Relaxed surfaces of Ba3Lu2O6 (I4/mmm)

Miller indices refer to the conventional cell with roughly a = 4.3 Å, c = 21.3 Å. A slab's termination, or an adsorbate's site, needn't be the most stable one. Unless it was free, the lattice is the bulk crystal's, which may come from another functional.

A (001) slab (3 Ba, 2 Lu and 6 O atoms), relaxed in PBEsol:
11
Lattice="4.2696 0 0 0 4.2696 0 0 0 24.2134" pbc="T T F"
O 0 0 7.945
Ba 2.135 2.135 8.267
Lu 0 0 9.96
O 2.135 0 10.329
O 0 2.135 10.329
Ba 2.135 2.135 12.107
O 2.135 0 13.885
O 0 2.135 13.885
Lu 0 0 14.253
Ba 2.135 2.135 15.946
O 0 0 16.269

A (101) slab (9 Ba, 6 Lu and 18 O atoms), relaxed in PBEsol:
33
Lattice="4.2696 0 0 -2.1348 10.8109 0 0 0 27.6587" pbc="T T F"
O 0 2.173 7.871
Lu 2.135 2.608 8.134
O 2.135 4.457 9.003
Ba 2.135 7.034 9.076
O 0 8.583 9.22
Ba 2.135 10.791 9.534
O 2.135 1.493 9.884
Ba 0 3.865 10.503
O 0 6.242 11.254
Lu 0 8.282 11.371
O 2.135 8.67 11.376
O 0 1.218 11.936
Lu 2.135 1.616 12.112
O 2.135 3.618 12.594
Ba 2.135 6.135 13.116
O 0 8.313 13.568
Ba 2.135 9.968 13.829
O 2.135 0.812 14.09
Ba 0 2.99 14.543
O 0 5.506 15.064
Lu 0 7.509 15.547
O 2.135 7.907 15.723
O 0 0.455 16.282
Lu 2.135 0.842 16.287
O 2.135 2.883 16.404
Ba 2.135 5.26 17.156
O 0 7.631 17.774
Ba 2.135 9.145 18.124
O 2.135 0.542 18.439
Ba 0 2.091 18.583
O 0 4.667 18.656
Lu 0 6.517 19.525
O 2.135 6.951 19.787

A (102) slab (18 Ba, 12 Lu and 36 O atoms), relaxed in PBEsol:
66
Lattice="4.2696 0 0 0 22.8514 0 0 0 28.3405" pbc="T T F"
O 0 2.503 7.84
Lu 2.135 2.956 8.136
Ba 2.135 15.826 8.825
O 2.135 4.675 9.254
Ba 0 0.081 9.426
O 2.135 13.072 9.428
O 2.135 1.833 9.826
Lu 0 13.179 9.901
Ba 2.135 6.926 10.052
O 0 15.22 10.075
O 0 19.96 10.103
O 2.135 17.666 10.173
Lu 2.135 19.922 10.44
Ba 0 3.641 10.728
O 0 9.184 10.697
O 2.135 22.021 10.724
Ba 2.135 10.505 11.194
O 0 6.12 11.49
Ba 0 17.577 11.585
O 0 1.059 11.844
O 0 12.556 11.827
Lu 2.135 1.076 11.907
Lu 0 7.928 12.484
O 2.135 19.485 12.499
O 2.135 8.309 12.616
Ba 2.135 14.156 12.742
O 2.135 3.031 12.927
Ba 0 21.33 12.969
O 2.135 11.529 13.698
O 2.135 16.47 13.766
O 2.135 22.806 13.77
Ba 2.135 5.356 13.921
Lu 0 11.838 13.995
Lu 2.135 18.451 14.346
Ba 0 2.081 14.42
O 0 7.483 14.571
O 0 13.819 14.574
O 0 18.759 14.643
O 0 4.406 15.413
Ba 2.135 8.959 15.371
Ba 0 16.133 15.598
O 0 21.98 15.725
O 0 10.804 15.842
Lu 2.135 22.361 15.856
Lu 0 6.361 16.434
O 2.135 6.378 16.497
O 2.135 17.733 16.514
Ba 2.135 12.712 16.755
O 2.135 1.317 16.851
Ba 0 19.783 17.147
Ba 2.135 3.796 17.613
O 0 8.267 17.617
O 2.135 21.104 17.643
Lu 0 10.367 17.9
O 2.135 10.329 18.238
O 0 12.622 18.168
Ba 0 0.511 18.288
O 2.135 15.069 18.266
Lu 2.135 17.11 18.439
O 0 5.604 18.515
Ba 2.135 7.356 18.914
O 0 17.216 18.913
O 0 2.763 19.087
Ba 0 14.462 19.516
Lu 0 4.481 20.204
O 2.135 4.934 20.5

A (100) slab (15 Ba, 10 Lu and 30 O atoms), relaxed in PBEsol:
55
Lattice="4.2696 0 0 0 21.196 0 0 0 24.3391" pbc="T T F"
Ba 2.135 10.598 7.841
O 0 1.988 7.868
O 0 8.717 7.869
O 0 12.479 7.869
O 0 19.208 7.868
Lu 2.135 2.399 8.027
Lu 2.135 18.797 8.027
Ba 2.135 6.826 8.11
Ba 2.135 14.37 8.11
O 2.135 4.394 8.484
O 2.135 16.802 8.484
Ba 0 0 9.884
O 2.135 1.759 10
Lu 0 8.569 10.028
O 2.135 8.959 9.957
O 2.135 12.237 9.957
Lu 0 12.627 10.028
O 2.135 19.437 10
Ba 0 3.962 10.106
O 0 6.529 10.127
O 0 14.667 10.127
Ba 0 17.234 10.106
O 0 1.721 12.17
Lu 2.135 2.131 12.17
O 2.135 4.202 12.17
Ba 2.135 6.732 12.17
O 0 8.931 12.17
Ba 2.135 10.598 12.17
O 0 12.265 12.17
Ba 2.135 14.464 12.17
O 2.135 16.994 12.17
Lu 2.135 19.065 12.17
O 0 19.475 12.17
Ba 0 3.962 14.233
O 0 6.529 14.212
O 0 14.667 14.212
Ba 0 17.234 14.233
O 2.135 1.759 14.339
Lu 0 8.569 14.311
Lu 0 12.627 14.311
O 2.135 19.437 14.339
O 2.135 8.959 14.382
O 2.135 12.237 14.382
Ba 0 0 14.455
O 2.135 4.394 15.855
O 2.135 16.802 15.855
Ba 2.135 6.826 16.229
Ba 2.135 14.37 16.229
Lu 2.135 2.399 16.312
Lu 2.135 18.797 16.312
O 0 1.988 16.471
O 0 8.717 16.47
Ba 2.135 10.598 16.498
O 0 12.479 16.47
O 0 19.208 16.471
